Relaxed structures from a DFT study of the reaction N-H* + N-Hf(NMe2)3* → (N)2Hf(NMe2)2* + HNMe2 (later ligand exchange; following N-H* + Hf(NMe2)4 → N-Hf(NMe2)3* + HNMe2; the grafted Hf is bonded to one NH and one NH2 of the surface) on β-Si3N4(0001) with 6.0 NH2 and 6.0 NH per nm²

They can include metastable forms and reference structures, such as a clean host or a free molecule. Learned potentials proposed many of the starting structures, and made any amorphous part.

A slab (C6H62HfN72Si45), relaxed in r2SCAN+rVV10 with the first 60 atoms held:
186
Lattice="13.1581 0 0 -6.5791 11.3953 0 0 0 25" pbc="T T F"
H 10.907 0.976 6
H 6.859 1.361 6
H 1.971 1.461 6
H 4.328 4.775 6
H 0.28 5.159 6
H 8.55 5.26 6
H -2.251 8.573 6
H 6.859 8.958 6
H 1.971 9.058 6
H 4.546 1.866 6.36
H -0.657 2.727 6.36
H 9.269 3.005 6.359
H -2.033 5.664 6.36
H 5.922 6.525 6.36
H 2.689 6.803 6.359
H 4.546 9.463 6.36
H -0.657 10.323 6.36
H -3.89 10.602 6.359
N 8.772 0 7.197
Si 10.487 0.212 7.197
Si 7.731 1.379 7.197
Si 1.52 2.207 7.197
N -0.203 2.392 7.197
N 4.609 2.426 7.197
N 8.752 2.779 7.197
N 2.193 3.798 7.197
Si 3.908 4.011 7.197
Si 1.152 5.177 7.197
Si 8.099 6.006 7.197
N -1.97 6.225 7.197
N 6.376 6.191 7.197
N 2.173 6.577 7.197
N -4.386 7.597 7.197
Si -2.672 7.809 7.197
Si 7.731 8.975 7.197
Si 1.52 9.804 7.197
N -0.203 9.989 7.197
N 4.609 10.023 7.197
N -4.406 10.375 7.197
N 4.386 0 8.649
N 10.985 1.02 8.649
N 1.97 1.372 8.649
N 6.783 1.406 8.649
Si 5.059 1.591 8.649
Si -1.152 2.42 8.649
Si 9.251 3.586 8.649
N -2.193 3.799 8.649
N 4.406 4.818 8.649
N 0.203 5.205 8.649
N 8.549 5.171 8.649
Si -1.52 5.389 8.649
Si 5.427 6.218 8.649
Si 2.672 7.384 8.649
N 4.386 7.597 8.649
N -2.173 8.617 8.649
N 1.97 8.969 8.649
N 6.782 9.003 8.649
Si 5.059 9.188 8.649
Si -1.152 10.017 8.649
Si -3.908 11.183 8.649
N 8.772 -0.001 10.133
Si 10.492 0.2 10.102
Si 7.739 1.391 10.102
Si 1.506 2.208 10.102
N -0.219 2.391 10.095
N 4.616 2.413 10.093
N 8.762 2.791 10.094
N 2.193 3.799 10.132
Si 3.914 3.998 10.101
Si 1.16 5.19 10.103
Si 8.085 6.006 10.101
N -1.96 6.211 10.094
N 6.36 6.19 10.095
N 2.182 6.592 10.097
N -4.387 7.597 10.132
Si -2.665 7.796 10.1
Si 7.737 8.987 10.101
Si 1.506 9.803 10.108
N -0.219 9.988 10.091
N 4.616 10.008 10.096
N -4.401 10.39 10.094
Si -1.168 10.008 11.547
N 4.381 0.002 11.639
N 10.992 0.999 11.556
N 1.948 1.377 11.559
N 6.795 1.428 11.555
Si 5.076 1.586 11.553
Si -1.162 2.405 11.557
Si 9.251 3.602 11.554
N -2.189 3.797 11.644
N 4.413 4.799 11.556
N 0.22 5.222 11.56
N 8.533 5.174 11.555
Si -1.501 5.383 11.555
Si 5.417 6.206 11.555
Si 2.666 7.404 11.56
N -2.168 8.598 11.553
N 1.944 8.973 11.569
N 6.794 9.017 11.556
Si 5.073 9.183 11.557
Si -3.915 11.2 11.554
N 4.386 7.596 11.652
N -0.158 2.423 12.94
N 4.556 2.445 12.935
N 8.762 2.728 12.935
N -2.017 6.245 12.934
N 6.425 6.22 12.935
N 2.189 6.518 12.947
N -0.168 10.041 12.923
N 4.55 10.046 12.939
N -4.4 10.318 12.937
Si 10.472 0.231 13.022
Si 7.727 1.372 13.019
Si 1.536 2.209 13.023
Si 3.9 4.019 13.016
Si 1.146 5.161 13.026
Si 8.12 6.004 13.019
Si -2.679 7.817 13.013
Si 7.729 8.955 13.014
Si 1.523 9.813 13.041
N 8.768 0.005 13.183
N 2.195 3.798 13.191
N -4.383 7.594 13.182
H 4.138 1.812 13.616
H 9.515 2.677 13.622
H -0.505 3.091 13.627
H -2.426 5.613 13.621
H 2.962 6.441 13.609
H 6.084 6.892 13.621
H 4.165 9.415 13.638
H -3.64 10.27 13.615
H -0.51 10.724 13.597
N 10.905 1.121 14.435
N 6.73 1.316 14.425
N 2.097 1.371 14.43
N 4.363 4.917 14.421
N 0.145 5.103 14.434
N 8.676 5.174 14.428
H 1.745 7.984 14.356
N -2.219 8.71 14.419
N 6.722 8.896 14.421
H 5.35 5.103 14.531
H -1.23 8.892 14.526
N 1.92 8.984 14.495
H 6.081 9.668 14.538
H 1.783 0.419 14.552
H 11.887 1.323 14.564
H 6.052 2.054 14.556
H 8.373 4.22 14.563
H -0.51 5.862 14.563
H 10.503 0.692 15.263
H 7.207 1.086 15.287
H 2.012 1.9 15.287
H 3.958 4.567 15.279
H 0.648 4.908 15.288
H 8.618 5.709 15.283
H -2.622 8.37 15.282
H 7.23 8.717 15.277
H -1.318 10.823 15.714
H 3.559 7.181 16.171
H 4.784 9.17 16.41
Hf 1.817 9.52 16.469
H 5.5 10.782 16.522
H 2.515 5.841 16.625
C -1.159 10.913 16.786
C 2.954 6.783 16.992
C 4.768 10.1 16.986
N 3.44 10.677 17.005
H 5.273 0.575 17.057
N 0.158 10.454 17.165
H -1.942 10.336 17.3
H 10.705 1.256 17.351
N 1.92 7.713 17.393
H 9.006 0.969 17.742
C 10 0.517 17.762
H 3.632 6.53 17.822
H 5.135 9.87 17.999
H 0.595 6.214 18.062
C 1.066 7.146 18.411
C 0.371 10.611 18.598
H 0.266 7.839 18.678
H 10.282 0.363 18.816
H 6.914 0.271 18.904
H 1.355 10.224 18.903
H -0.383 10.065 19.183
H 1.625 6.902 19.328

A slab (C6H62HfN72Si45), relaxed in r2SCAN+rVV10 with the first 60 atoms held:
186
Lattice="13.1581 0 0 -6.5791 11.3953 0 0 0 25" pbc="T T F"
H 10.907 0.976 6
H 6.859 1.361 6
H 1.971 1.461 6
H 4.328 4.775 6
H 0.28 5.159 6
H 8.55 5.26 6
H -2.251 8.573 6
H 6.859 8.958 6
H 1.971 9.058 6
H 4.546 1.866 6.36
H -0.657 2.727 6.36
H 9.269 3.005 6.359
H -2.033 5.664 6.36
H 5.922 6.525 6.36
H 2.689 6.803 6.359
H 4.546 9.463 6.36
H -0.657 10.323 6.36
H -3.89 10.602 6.359
N 8.772 0 7.197
Si 10.487 0.212 7.197
Si 7.731 1.379 7.197
Si 1.52 2.207 7.197
N -0.203 2.392 7.197
N 4.609 2.426 7.197
N 8.752 2.779 7.197
N 2.193 3.798 7.197
Si 3.908 4.011 7.197
Si 1.152 5.177 7.197
Si 8.099 6.006 7.197
N -1.97 6.225 7.197
N 6.376 6.191 7.197
N 2.173 6.577 7.197
N -4.386 7.597 7.197
Si -2.672 7.809 7.197
Si 7.731 8.975 7.197
Si 1.52 9.804 7.197
N -0.203 9.989 7.197
N 4.609 10.023 7.197
N -4.406 10.375 7.197
N 4.386 0 8.649
N 10.985 1.02 8.649
N 1.97 1.372 8.649
N 6.783 1.406 8.649
Si 5.059 1.591 8.649
Si -1.152 2.42 8.649
Si 9.251 3.586 8.649
N -2.193 3.799 8.649
N 4.406 4.818 8.649
N 0.203 5.205 8.649
N 8.549 5.171 8.649
Si -1.52 5.389 8.649
Si 5.427 6.218 8.649
Si 2.672 7.384 8.649
N 4.386 7.597 8.649
N -2.173 8.617 8.649
N 1.97 8.969 8.649
N 6.782 9.003 8.649
Si 5.059 9.188 8.649
Si -1.152 10.017 8.649
Si -3.908 11.183 8.649
Si 10.491 0.199 10.1
Si 7.738 1.389 10.103
Si 1.506 2.208 10.101
N -0.218 2.391 10.093
N 4.617 2.414 10.094
N 8.76 2.791 10.093
N 2.193 3.799 10.132
Si 3.914 3.999 10.102
Si 1.161 5.191 10.101
Si 8.085 6.006 10.102
N -1.962 6.211 10.093
N 6.359 6.191 10.096
N 2.181 6.593 10.098
N -4.387 7.597 10.13
Si -2.665 7.797 10.1
Si 7.737 8.987 10.1
Si 1.506 9.802 10.11
N -0.219 9.988 10.093
N 4.615 10.008 10.096
N -4.399 10.389 10.094
N 2.192 11.393 10.133
N 4.385 0.002 11.643
N 10.991 1.001 11.552
N 1.953 1.376 11.556
N 6.795 1.425 11.557
Si 5.076 1.587 11.555
Si -1.162 2.405 11.554
Si 9.248 3.601 11.554
N -2.191 3.796 11.643
N 4.41 4.801 11.557
N 0.218 5.22 11.554
N 8.531 5.173 11.554
Si -1.503 5.382 11.552
Si 5.415 6.207 11.557
Si 2.663 7.403 11.564
N -2.166 8.598 11.554
N 1.945 8.974 11.573
N 6.793 9.017 11.555
Si 5.072 9.184 11.558
Si -1.164 10.007 11.552
Si -3.911 11.199 11.554
N 4.384 7.597 11.657
N -0.156 2.419 12.934
N 4.562 2.45 12.938
N 8.758 2.73 12.936
N -2.019 6.243 12.933
N 6.423 6.218 12.938
N -0.164 10.034 12.931
N 4.554 10.053 12.941
N -4.398 10.318 12.935
Si 10.471 0.237 13.018
Si 7.724 1.372 13.021
Si 1.537 2.206 13.02
Si 3.898 4.022 13.019
Si 1.141 5.154 13.019
Si 8.118 6.003 13.018
N 2.18 6.517 12.952
Si -2.679 7.816 13.013
Si 7.731 8.954 13.01
Si 1.528 9.812 13.049
N 8.769 0.007 13.186
N 2.194 3.796 13.188
N -4.383 7.592 13.179
H 4.148 1.817 13.622
H 9.514 2.675 13.618
H -0.495 3.102 13.613
H -2.444 5.611 13.611
H 2.957 6.428 13.608
H 6.086 6.896 13.621
H 4.159 9.419 13.632
H -3.64 10.272 13.615
H -0.511 10.713 13.607
H 1.807 7.984 14.347
N 10.9 1.149 14.416
N 6.731 1.313 14.432
N 2.097 1.372 14.428
N 4.34 4.929 14.424
N 0.121 5.067 14.41
N 8.68 5.175 14.427
N -2.225 8.708 14.42
N 6.724 8.895 14.414
H 11.878 1.365 14.541
H -0.555 5.805 14.541
H -1.238 8.89 14.542
N 1.951 8.988 14.501
H 6.08 9.666 14.517
H 1.784 0.42 14.556
H 6.061 2.056 14.57
H 8.378 4.221 14.562
H 5.32 5.137 14.555
H 10.492 0.753 15.257
H 7.221 1.09 15.288
H 2.018 1.905 15.284
H 3.911 4.608 15.281
H 0.603 4.844 15.268
H 8.618 5.71 15.282
H -2.648 8.387 15.28
H 7.23 8.729 15.274
H -1.003 10.685 15.79
H 5.569 10.99 16.321
H 0.875 6.965 16.439
H 4.96 9.329 16.401
Hf 2.096 9.49 16.487
H 2.185 5.82 16.72
C 4.942 10.301 16.908
C -0.921 10.672 16.874
N 3.581 10.78 17.05
H 5.406 0.286 17.234
C 1.639 6.666 17.168
H 10.666 1.425 17.331
H -1.69 9.99 17.271
N 0.403 10.282 17.299
N 2.518 7.771 17.48
C 10.095 0.615 17.81
H 9.06 0.949 17.906
H 5.428 10.169 17.887
H 1.113 6.291 18.06
H 4.15 6.61 18.156
C 3.493 7.43 18.486
H 4.124 8.29 18.715
H 10.509 0.487 18.822
C 0.507 10.309 18.751
H 1.507 10.01 19.086
H 0.321 11.319 19.146
H -0.214 9.628 19.226
H 3.014 7.104 19.422

A slab (C6H62HfN72Si45), relaxed in r2SCAN+rVV10 with the first 60 atoms held:
186
Lattice="13.1581 0 0 -6.5791 11.3953 0 0 0 25" pbc="T T F"
H 10.907 0.976 6
H 6.859 1.361 6
H 1.971 1.461 6
H 4.328 4.775 6
H 0.28 5.159 6
H 8.55 5.26 6
H -2.251 8.573 6
H 6.859 8.958 6
H 1.971 9.058 6
H 4.546 1.866 6.36
H -0.657 2.727 6.36
H 9.268 3.005 6.359
H -2.033 5.664 6.36
H 5.922 6.525 6.36
H 2.69 6.803 6.359
H 4.546 9.463 6.36
H -0.657 10.323 6.36
H -3.89 10.602 6.359
N 8.772 0 7.197
Si 10.487 0.212 7.197
Si 7.731 1.378 7.197
Si 1.52 2.207 7.197
N -0.203 2.392 7.197
N 4.609 2.426 7.197
N 8.752 2.779 7.197
N 2.193 3.798 7.197
Si 3.908 4.011 7.197
Si 1.152 5.177 7.197
Si 8.099 6.006 7.197
N -1.97 6.225 7.197
N 6.376 6.19 7.197
N 2.173 6.577 7.197
N -4.386 7.597 7.197
Si -2.672 7.809 7.197
Si 7.731 8.975 7.197
Si 1.52 9.804 7.197
N -0.203 9.989 7.197
N 4.609 10.023 7.197
N -4.406 10.375 7.197
N 4.386 0 8.649
N 10.985 1.02 8.649
N 1.97 1.372 8.649
N 6.782 1.406 8.649
Si 5.059 1.591 8.649
Si -1.152 2.42 8.649
Si 9.251 3.586 8.649
N -2.193 3.798 8.649
N 4.406 4.818 8.649
N 0.203 5.205 8.649
N 8.549 5.171 8.649
Si -1.52 5.39 8.649
Si 5.427 6.218 8.649
Si 2.672 7.384 8.649
N 4.386 7.597 8.649
N -2.173 8.617 8.649
N 1.97 8.969 8.649
N 6.782 9.003 8.649
Si 5.059 9.188 8.649
Si -1.152 10.017 8.649
Si -3.908 11.183 8.649
Si 10.491 0.197 10.099
Si 7.741 1.388 10.1
Si 1.508 2.212 10.094
N -0.217 2.389 10.09
N 4.613 2.412 10.098
N 8.756 2.795 10.095
N 2.192 3.8 10.128
Si 3.912 4.003 10.1
Si 1.157 5.193 10.107
Si 8.085 6.01 10.101
N -1.96 6.212 10.098
N 6.361 6.195 10.093
N 2.181 6.593 10.098
N -4.386 7.6 10.129
Si -2.665 7.796 10.104
Si 7.737 8.989 10.105
Si 1.507 9.803 10.103
N -0.218 9.986 10.095
N 4.618 10.009 10.096
N -4.399 10.392 10.099
N 2.193 11.393 10.123
N 10.979 1.005 11.548
N 1.967 1.383 11.55
Si 5.079 1.578 11.549
Si -1.176 2.407 11.54
N 4.407 4.811 11.546
N 6.798 1.405 11.554
Si 9.243 3.61 11.555
N -2.195 3.801 11.648
N 0.219 5.213 11.559
N 8.534 5.185 11.556
Si -1.497 5.388 11.563
Si 5.417 6.213 11.555
Si 2.662 7.399 11.566
N -2.17 8.599 11.559
N 1.952 8.976 11.558
N 6.798 9.025 11.562
Si 5.076 9.187 11.561
Si -1.161 9.999 11.555
Si -3.909 11.198 11.561
N -2.19 11.388 11.649
N 4.384 7.601 11.656
N -0.167 2.399 12.915
N 4.579 2.459 12.922
N 8.741 2.738 12.936
N 6.428 6.228 12.933
N -2.001 6.255 12.949
N -0.155 10.01 12.938
N 4.57 10.06 12.94
Si 10.479 0.235 13.02
Si 7.732 1.365 13.012
Si 1.524 2.242 12.977
Si 3.924 4.035 13.017
Si 1.129 5.166 13.049
Si 8.122 6.022 13.02
N 2.153 6.536 12.953
Si -2.673 7.825 13.028
Si 7.724 8.977 13.03
Si 1.541 9.804 13.024
N -4.418 10.358 12.962
N 8.77 0 13.175
N 2.217 3.806 13.164
N -4.381 7.614 13.182
H 9.5 2.686 13.617
H -0.519 3.067 13.6
H -2.406 5.626 13.642
H 2.899 6.497 13.647
H 6.081 6.896 13.62
H 4.16 9.43 13.629
H -3.667 10.307 13.65
H -0.539 10.625 13.65
H 4.698 1.923 13.772
N 10.869 1.144 14.425
N 4.364 4.899 14.428
N 8.689 5.195 14.428
N -2.235 8.729 14.44
N 6.726 8.895 14.437
N 2.105 8.988 14.434
N 6.75 1.35 14.453
N 0.278 4.937 14.501
N 1.797 1.589 14.587
H 8.393 4.24 14.568
H 5.334 5.148 14.551
H 1.806 8.038 14.596
H -1.245 8.852 14.603
H 6.056 9.636 14.588
H 1.325 0.699 14.73
H 11.807 1.423 14.678
H 6.391 2.249 14.749
H -0.489 5.567 14.698
H 2.778 1.433 14.793
H 7.217 0.913 15.237
H 10.335 0.894 15.244
H 3.953 4.497 15.268
H 8.639 5.728 15.284
H -2.687 8.39 15.279
H 7.208 8.652 15.29
H 2.104 9.53 15.287
Hf 1.091 3.677 15.995
H 0.484 6.86 16.119
H 4.733 2.231 16.461
H 3.222 1.328 16.699
H 12.406 0.308 16.836
N -0.319 2.386 16.751
N 3.012 3.434 16.848
H -1.807 3.866 16.808
H 10.729 2.213 16.868
H 0.957 0.733 17.022
C 3.775 2.215 17.015
C -1.61 2.867 17.2
H 4.737 4.622 17.232
C 0.468 6.588 17.174
C -0.059 1.057 17.258
N 0.64 5.166 17.344
H 3.183 5.449 17.444
C 3.695 4.495 17.573
H -0.487 6.936 17.605
H 1.262 7.163 17.683
H 4.037 2.054 18.073
H -1.664 2.915 18.299
H -0.17 1.012 18.353
H 3.747 4.274 18.65
C 0.607 4.835 18.755
H 0.746 3.762 18.908
H -0.352 5.122 19.215
H 1.398 5.357 19.316

A slab (C6H62HfN72Si45), relaxed in r2SCAN+rVV10 with the first 60 atoms held:
186
Lattice="13.1581 0 0 -6.5791 11.3953 0 0 0 25" pbc="T T F"
H 10.907 0.976 6
H 6.859 1.361 6
H 1.971 1.461 6
H 4.328 4.775 6
H 0.28 5.159 6
H 8.55 5.26 6
H -2.251 8.573 6
H 6.859 8.958 6
H 1.971 9.058 6
H 4.546 1.866 6.36
H -0.657 2.727 6.36
H 9.269 3.005 6.359
H -2.033 5.664 6.36
H 5.922 6.525 6.36
H 2.689 6.803 6.359
H 4.546 9.463 6.36
H -0.657 10.323 6.36
H -3.89 10.602 6.359
N 8.772 0 7.197
Si 10.487 0.212 7.197
Si 7.731 1.379 7.197
Si 1.52 2.207 7.197
N -0.203 2.392 7.197
N 4.609 2.426 7.197
N 8.752 2.779 7.197
N 2.193 3.798 7.197
Si 3.908 4.011 7.197
Si 1.152 5.177 7.197
Si 8.099 6.006 7.197
N -1.97 6.225 7.197
N 6.376 6.191 7.197
N 2.173 6.577 7.197
N -4.386 7.597 7.197
Si -2.672 7.809 7.197
Si 7.731 8.975 7.197
Si 1.52 9.804 7.197
N -0.203 9.989 7.197
N 4.609 10.023 7.197
N -4.406 10.375 7.197
N 4.386 0 8.649
N 10.985 1.02 8.649
N 1.97 1.372 8.649
N 6.783 1.406 8.649
Si 5.059 1.591 8.649
Si -1.152 2.42 8.649
Si 9.251 3.586 8.649
N -2.193 3.799 8.649
N 4.406 4.818 8.649
N 0.203 5.205 8.649
N 8.549 5.171 8.649
Si -1.52 5.389 8.649
Si 5.427 6.218 8.649
Si 2.672 7.384 8.649
N 4.386 7.597 8.649
N -2.173 8.617 8.649
N 1.97 8.969 8.649
N 6.782 9.003 8.649
Si 5.059 9.188 8.649
Si -1.152 10.017 8.649
Si -3.908 11.183 8.649
Si 10.491 0.197 10.098
Si 7.741 1.388 10.1
Si 1.508 2.212 10.094
N -0.217 2.388 10.09
N 4.613 2.412 10.098
N 8.756 2.795 10.095
N 2.192 3.8 10.127
Si 3.912 4.003 10.099
Si 1.158 5.192 10.106
Si 8.086 6.01 10.101
N -1.96 6.211 10.098
N 6.361 6.195 10.093
N 2.181 6.593 10.098
N -4.386 7.6 10.129
Si -2.665 7.796 10.103
Si 7.737 8.989 10.104
Si 1.507 9.803 10.102
N -0.218 9.986 10.095
N 4.619 10.009 10.095
N -4.399 10.392 10.099
N 2.193 11.393 10.124
N 10.978 1.005 11.548
N 1.967 1.383 11.55
Si 5.079 1.577 11.549
Si -1.176 2.406 11.54
N 4.407 4.811 11.546
N 6.798 1.404 11.554
Si 9.243 3.61 11.554
N -2.195 3.801 11.648
N 0.22 5.213 11.56
N 8.535 5.185 11.556
Si -1.497 5.388 11.563
Si 5.417 6.213 11.555
Si 2.663 7.399 11.565
N -2.17 8.599 11.559
N 1.953 8.976 11.558
N 6.799 9.025 11.562
Si 5.077 9.188 11.561
Si -1.161 9.999 11.555
Si -3.909 11.198 11.561
N -2.19 11.388 11.648
N 4.384 7.601 11.655
N -0.167 2.398 12.914
N 4.58 2.459 12.922
N 8.742 2.738 12.936
N 6.427 6.228 12.933
N -2.001 6.254 12.949
N -0.155 10.01 12.938
N 4.571 10.061 12.94
Si 10.479 0.235 13.02
Si 7.732 1.364 13.012
Si 1.524 2.242 12.977
Si 3.925 4.035 13.016
Si 1.131 5.166 13.048
Si 8.122 6.022 13.019
N 2.154 6.536 12.952
Si -2.672 7.825 13.027
Si 7.725 8.977 13.03
Si 1.541 9.804 13.024
N -4.418 10.358 12.962
N 8.77 0 13.175
N 2.218 3.806 13.16
N -4.381 7.613 13.182
H 9.501 2.685 13.616
H -0.521 3.063 13.601
H -2.408 5.626 13.641
H 2.9 6.498 13.646
H 6.081 6.897 13.62
H 4.162 9.431 13.629
H -3.667 10.307 13.65
H -0.54 10.622 13.651
H 4.698 1.923 13.771
N 10.868 1.144 14.426
N 4.364 4.898 14.428
N 8.689 5.193 14.427
N -2.235 8.729 14.44
N 6.726 8.896 14.437
N 2.105 8.988 14.434
N 6.75 1.35 14.453
N 0.28 4.939 14.503
N 1.795 1.589 14.588
H 8.395 4.237 14.562
H 5.333 5.146 14.553
H 1.807 8.038 14.597
H -1.245 8.85 14.605
H 6.058 9.637 14.589
H 1.323 0.699 14.728
H 11.804 1.422 14.685
H 6.393 2.25 14.749
H -0.49 5.568 14.696
H 2.775 1.434 14.796
H 7.217 0.914 15.237
H 10.326 0.899 15.241
H 3.95 4.498 15.268
H 8.634 5.724 15.285
H -2.689 8.391 15.278
H 7.209 8.651 15.29
H 2.105 9.53 15.287
Hf 1.082 3.679 16.001
H 0.489 6.861 16.124
H 4.715 2.219 16.454
H 3.202 1.325 16.708
N -0.335 2.391 16.748
H -1.844 3.853 16.745
H 12.385 0.318 16.873
H 10.718 2.196 16.892
N 3.002 3.431 16.853
H 0.94 0.742 17.037
C 3.762 2.21 17.017
C -1.628 2.878 17.185
H 4.731 4.616 17.232
C 0.479 6.592 17.18
C -0.074 1.071 17.277
N 0.634 5.168 17.35
H 3.179 5.445 17.449
C 3.689 4.491 17.576
H -0.467 6.953 17.619
H 1.286 7.157 17.68
H 4.032 2.051 18.072
H -1.676 2.98 18.28
H -0.175 1.044 18.373
H 3.745 4.27 18.653
C 0.601 4.836 18.76
H 0.72 3.76 18.912
H -0.349 5.141 19.225
H 1.406 5.341 19.318

A slab (C4H55HfN71Si45), relaxed in r2SCAN+rVV10 with the first 60 atoms held:
176
Lattice="13.1581 0 0 -6.5791 11.3953 0 0 0 25" pbc="T T F"
H 10.907 0.976 6
H 6.859 1.361 6
H 1.971 1.461 6
H 4.328 4.775 6
H 0.28 5.159 6
H 8.55 5.26 6
H -2.251 8.573 6
H 6.859 8.958 6
H 1.971 9.058 6
H 4.546 1.866 6.36
H -0.657 2.727 6.36
H 9.269 3.005 6.359
H -2.033 5.664 6.36
H 5.922 6.525 6.36
H 2.689 6.803 6.359
H 4.546 9.463 6.36
H -0.657 10.323 6.36
H -3.89 10.602 6.359
N 8.772 0 7.197
Si 10.487 0.212 7.197
Si 7.731 1.379 7.197
Si 1.52 2.207 7.197
N -0.203 2.392 7.197
N 4.609 2.426 7.197
N 8.752 2.779 7.197
N 2.193 3.798 7.197
Si 3.908 4.011 7.197
Si 1.152 5.177 7.197
Si 8.099 6.006 7.197
N -1.97 6.225 7.197
N 6.376 6.191 7.197
N 2.173 6.577 7.197
N -4.386 7.597 7.197
Si -2.672 7.809 7.197
Si 7.731 8.975 7.197
Si 1.52 9.804 7.197
N -0.203 9.989 7.197
N 4.609 10.023 7.197
N -4.406 10.375 7.197
N 4.386 0 8.649
N 10.985 1.02 8.649
N 1.97 1.372 8.649
N 6.783 1.406 8.649
Si 5.059 1.591 8.649
Si -1.152 2.42 8.649
Si 9.251 3.586 8.649
N -2.193 3.799 8.649
N 4.406 4.818 8.649
N 0.203 5.205 8.649
N 8.549 5.171 8.649
Si -1.52 5.389 8.649
Si 5.427 6.218 8.649
Si 2.672 7.384 8.649
N 4.386 7.597 8.649
N -2.173 8.617 8.649
N 1.97 8.969 8.649
N 6.782 9.003 8.649
Si 5.059 9.188 8.649
Si -1.152 10.017 8.649
Si -3.908 11.183 8.649
N 8.767 0.001 10.125
Si 10.487 0.197 10.097
Si 7.737 1.393 10.103
Si 1.51 2.212 10.096
N -0.215 2.392 10.086
N 4.617 2.412 10.096
N 8.757 2.796 10.096
N 2.194 3.801 10.143
Si 3.916 3.999 10.102
Si 1.158 5.192 10.109
Si 8.086 6.008 10.101
N -1.957 6.212 10.1
N 6.36 6.188 10.093
N 2.18 6.593 10.096
N -4.385 7.597 10.129
Si -2.663 7.797 10.105
Si 7.739 8.986 10.102
Si 1.505 9.806 10.1
N -0.219 9.988 10.095
N 4.618 10.011 10.094
N -4.395 10.386 10.096
N 10.974 1.007 11.544
N 1.971 1.376 11.542
Si -1.179 2.409 11.528
N 6.794 1.423 11.558
Si 5.074 1.584 11.558
Si 9.243 3.608 11.557
N -2.196 3.804 11.647
N 4.409 4.802 11.556
N 0.219 5.216 11.568
N 8.539 5.184 11.556
Si -1.499 5.39 11.567
Si 5.419 6.211 11.557
Si 2.669 7.409 11.554
N 4.389 7.601 11.648
N -2.168 8.601 11.559
N 1.958 8.982 11.555
N 6.802 9.021 11.559
Si 5.082 9.188 11.557
Si -1.159 10.002 11.559
Si -3.906 11.192 11.558
N -2.189 11.392 11.653
N -0.16 2.393 12.886
N 4.547 2.451 12.935
N 8.748 2.734 12.939
N 6.437 6.237 12.927
N 2.166 6.543 12.936
N -0.151 10.014 12.938
N 4.572 10.059 12.935
Si 10.482 0.233 13.016
Si 7.723 1.367 13.021
Si 1.531 2.169 13.004
Si 3.91 4.036 13.027
Si 8.13 6.022 13.018
N -1.984 6.261 12.957
Si -2.666 7.83 13.032
Si 7.73 8.975 13.027
Si 1.544 9.81 13.022
N -4.425 10.36 12.957
Si 1.127 5.197 13.052
N 8.775 0.008 13.183
N 2.186 3.798 13.228
N -4.373 7.612 13.182
H 9.502 2.699 13.624
H -0.582 2.945 13.626
H 2.909 6.513 13.634
H 6.095 6.915 13.608
H 4.168 9.429 13.627
H -0.503 10.674 13.63
H 4.181 1.83 13.653
H -2.36 5.635 13.667
H -3.697 10.354 13.669
N 10.914 1.127 14.429
N 6.723 1.304 14.432
N 4.376 4.954 14.398
N 8.683 5.189 14.43
N -2.237 8.739 14.439
N 6.727 8.884 14.432
N 2.109 8.988 14.432
H 5.355 5.184 14.484
N 1.904 1.651 14.594
H 6.086 2.073 14.588
H 8.354 4.244 14.567
N 0.389 5.018 14.581
H 1.79 8.044 14.596
H -1.254 8.91 14.596
H 6.073 9.638 14.587
H 11.884 1.276 14.667
H 1.622 0.714 14.861
H -0.303 5.681 14.905
H 10.382 0.875 15.25
H 7.215 1.062 15.281
H 3.953 4.686 15.283
H 8.614 5.727 15.283
H -2.69 8.422 15.285
H 7.221 8.646 15.28
H 2.084 9.539 15.278
Hf 1.379 3.452 15.559
H -1.806 4.064 15.942
H 3.98 2.191 16.692
H 10.864 2.605 16.806
N -0.211 2.97 16.75
C -1.575 3.438 16.805
N 2.858 3.951 16.887
H 4.937 3.615 17.135
C 3.968 3.11 17.283
H 1.929 5.774 17.36
H 3.692 5.802 17.499
H -1.764 4.022 17.721
C 2.798 5.178 17.655
H -0.541 1.15 17.789
H 1.129 1.731 17.807
C 0.083 2.057 17.837
H 3.909 2.833 18.347
H 2.718 4.98 18.734
H -0.085 2.521 18.822
